Relaxed surfaces of UMnO4 (Cmmm)

Miller indices refer to the conventional cell with roughly a = 6.7 Å, b = 6.7 Å, c = 3.5 Å. A slab's termination, or an adsorbate's site, needn't be the most stable one. Unless it was free, the lattice is the bulk crystal's, which may come from another functional.

A (100) slab (4 Mn, 16 O and 4 U atoms, net moment 20 μB), relaxed in r2SCAN+U:
24
Lattice="3.5069 0 0 0 6.6597 0 0 0 28.0872" pbc="T T F"
O 1.753 0 7.713
U 0 0 8.89
O 0 1.999 8.88
O 0 4.661 8.88
Mn 1.753 3.33 9.07
O 1.753 0 10.222
O 1.753 3.33 11.127
Mn 1.753 0 12.3
O 0 1.381 12.378
U 0 3.33 12.418
O 0 5.279 12.378
O 1.753 3.33 13.689
O 1.753 0 14.398
U 0 0 15.669
O 0 1.949 15.709
O 0 4.711 15.709
Mn 1.753 3.33 15.787
O 1.753 0 16.96
O 1.753 3.33 17.865
Mn 1.753 0 19.017
O 0 1.331 19.207
U 0 3.33 19.197
O 0 5.329 19.207
O 1.753 3.33 20.375

A (111) slab (4 Mn, 16 O and 4 U atoms, net moment 20 μB), relaxed in r2SCAN+U:
24
Lattice="4.7357 0 0 0.0531 5.8926 0 0 0 25.6196" pbc="T T F"
O 3.742 0.57 7.858
O 3.306 3.339 7.859
U 4.653 2.148 8.539
Mn 2.5 5.106 8.721
O 1.305 1.014 9.355
O 0.871 3.901 9.379
O 3.822 2.452 10.557
O 3.316 5.317 10.65
Mn 2.311 1.271 11.386
U 4.744 4.188 11.396
O 1.396 3.078 12.207
O 0.829 0.07 12.255
O 3.287 1.464 13.412
O 3.854 4.473 13.365
U 4.674 0.355 14.223
Mn 2.371 3.272 14.234
O 1.42 5.118 14.97
O 0.861 2.091 15.062
O 3.812 0.642 16.241
O 3.378 3.529 16.264
Mn 2.236 5.33 16.899
U 0.03 2.395 17.08
O 1.377 1.204 17.761
O 0.941 3.973 17.762

A (131) slab (6 Mn, 24 O and 6 U atoms, net moment 30 μB), relaxed in r2SCAN+U:
36
Lattice="5.8929 0 0 1.7615 7.386 0 0 0 27.6346" pbc="T T F"
O 4.703 6.817 7.671
O 5.418 4.48 8.893
U 5.554 6.444 9.202
Mn 4.787 2.746 9.542
O 0.503 1.465 9.56
O 3.446 1.233 9.781
O 3.718 6.553 10.508
O 6.629 6.214 10.833
U 1.674 1.237 11.043
Mn 2.527 5.049 11.289
O 4.194 3.661 11.372
O 1.282 3.379 11.554
O 5.755 1.38 12.343
O 2.765 1.011 12.654
U 5.462 3.424 12.879
Mn 6.324 7.144 12.885
O 2.223 5.866 13.202
O 5.135 5.503 13.424
O 3.742 3.516 14.21
O 0.761 3.153 14.433
Mn 2.553 1.875 14.749
U 3.415 5.595 14.756
O 4.35 0.622 14.98
O 1.36 0.254 15.291
O 1.702 5.641 16.081
Mn 6.35 3.97 16.346
O 4.683 5.359 16.262
U 5.442 0.396 16.592
O 2.248 2.806 16.801
O 5.159 2.466 17.126
O 3.669 0.401 17.854
O 0.72 0.168 18.075
Mn 4.09 6.273 18.092
U 3.323 2.575 18.433
O 3.459 4.539 18.742
O 4.174 2.202 19.964

A (010) slab (4 Mn, 16 O and 4 U atoms, net moment 20 μB), relaxed in r2SCAN+U:
24
Lattice="3.5069 0 0 0 6.7348 0 0 0 29.3164" pbc="T T F"
O 0 0 7.757
U 0 0 9.536
O 1.753 1.397 9.588
O 1.753 5.338 9.588
Mn 1.753 3.367 9.953
O 0 3.367 11.109
O 0 0 11.515
Mn 1.753 0 12.819
O 1.753 2.092 13.037
O 1.753 4.642 13.037
U 0 3.367 13.093
O 0 0 14.284
O 0 3.367 15.032
U 0 0 16.223
O 1.753 1.275 16.279
O 1.753 5.46 16.279
Mn 1.753 3.367 16.498
O 0 3.367 17.802
O 0 0 18.208
Mn 1.753 0 19.364
O 1.753 1.971 19.728
O 1.753 4.764 19.728
U 0 3.367 19.781
O 0 3.367 21.559

A (311) slab (6 Mn, 24 O and 6 U atoms, net moment 30 μB), relaxed in r2SCAN+U:
36
Lattice="5.8929 0 0 -1.6762 7.3376 0 0 0 25.5812" pbc="T T F"
O 1.192 3.996 7.759
O 3.82 3.311 8.144
U 2.088 2.283 8.204
O 0.501 1.255 8.433
O 3.201 0.584 8.547
Mn 1.362 5.868 8.499
O 3.19 5.871 9.469
Mn 4.998 0.686 9.924
O 0.053 5.572 10.014
U 4.201 4.283 10.067
O 2.416 3.091 10.225
O 5.261 2.76 10.663
O 0.852 0.625 11.456
O 3.731 0.324 11.666
Mn 1.24 2.79 11.881
O 4.42 5.171 12.011
U 0.28 6.464 12.007
O 1.418 4.954 12.465
O 3.081 2.779 13.116
U 4.219 1.268 13.574
O 0.08 2.562 13.57
Mn 3.26 4.942 13.7
O 2.445 0.07 13.915
O 3.648 7.107 14.125
O -0.761 4.972 14.918
O 2.084 4.641 15.356
U 0.298 3.449 15.515
O 4.446 2.16 15.568
Mn -0.498 7.046 15.658
O 1.309 1.861 16.112
O 1.299 7.148 17.034
Mn 3.138 1.864 17.082
O 3.999 6.478 17.148
O 0.68 4.421 17.437
U 2.412 5.449 17.377
O 3.308 3.736 17.822

A (110) slab (6 Mn, 24 O and 6 U atoms, net moment 30 μB), relaxed in r2SCAN+U:
36
Lattice="3.5069 0 0 0 9.4715 0 0 0 29.6263" pbc="T T F"
O 0 1.266 8.518
Mn 1.753 2.209 8.879
O 1.753 8.578 8.97
O 1.753 4.152 9.063
O 0 6.552 9.184
U 0 9.194 9.888
U 0 4.996 10.148
O 1.753 0.907 10.726
O 0 3.341 11.239
O 1.753 5.664 11.224
O 0 8.126 11.53
Mn 1.753 2.404 12.355
Mn 1.753 7.195 12.539
O 0 1.455 13.378
O 0 6.297 13.53
O 1.753 3.965 13.848
O 1.753 8.672 13.932
U 0 0.106 14.813
U 0 4.842 14.813
O 1.753 1.012 15.694
O 1.753 5.719 15.778
O 0 3.387 16.097
O 0 8.229 16.249
Mn 1.753 2.489 17.088
Mn 1.753 7.28 17.272
O 0 1.558 18.096
O 1.753 4.02 18.402
O 0 6.343 18.387
O 1.753 8.777 18.901
U 0 4.688 19.478
U 0 0.49 19.739
O 0 3.132 20.442
O 1.753 5.532 20.564
O 1.753 1.106 20.656
Mn 1.753 7.475 20.747
O 0 8.418 21.108

A (130) slab (10 Mn, 40 O and 10 U atoms, net moment 50 μB), relaxed in r2SCAN+U:
60
Lattice="7.0138 0 0 0 10.6368 0 0 0 25.9616" pbc="T T F"
O 5.26 6.14 7.915
O 1.753 5.826 7.996
O 3.589 8.718 8.429
O 6.932 8.718 8.429
U 3.531 6.827 8.924
U 6.99 6.827 8.924
Mn 1.753 4.037 9.027
O 0.157 2.72 9.126
O 3.35 2.72 9.126
Mn 5.26 9.5 9.765
O 1.753 7.496 9.894
Mn 1.753 9.529 9.878
O 5.26 7.372 10.053
O 5.26 0.841 10.306
O 0.105 5.383 10.316
O 3.402 5.383 10.316
O 1.753 0.818 10.408
U 3.515 2.041 10.881
U 7.006 2.041 10.881
O 3.53 9.262 11.16
O 6.991 9.262 11.16
O 1.753 3.299 11.291
O 5.26 3.252 11.332
Mn 5.26 5.318 11.774
Mn 1.753 5.326 11.935
O 1.753 7.338 12.562
O 5.26 7.322 12.627
O 3.511 1.448 12.752
O 7.01 1.448 12.752
U 0 8.552 12.981
U 3.507 8.552 12.981
O 0.004 5.019 13.21
O 3.503 5.019 13.21
O 1.753 9.782 13.335
O 5.26 9.766 13.4
Mn 5.26 1.141 14.027
Mn 1.753 1.149 14.187
O 1.753 3.215 14.63
O 5.26 3.168 14.67
O 0.023 7.842 14.802
O 3.484 7.842 14.802
U 0.008 4.426 15.08
U 3.499 4.426 15.08
O 3.612 1.084 15.645
O 6.909 1.084 15.645
O 5.26 5.649 15.553
O 1.753 5.626 15.656
O 1.753 9.732 15.909
Mn 5.26 7.575 16.083
O 5.26 9.608 16.068
Mn 1.753 7.604 16.196
O 3.664 3.747 16.836
O 6.857 3.747 16.836
Mn 5.26 2.43 16.935
U 0.024 10.277 17.038
U 3.483 10.277 17.038
O 0.082 8.386 17.532
O 3.425 8.386 17.532
O 1.753 0.327 18.047
O 5.26 0.641 17.966
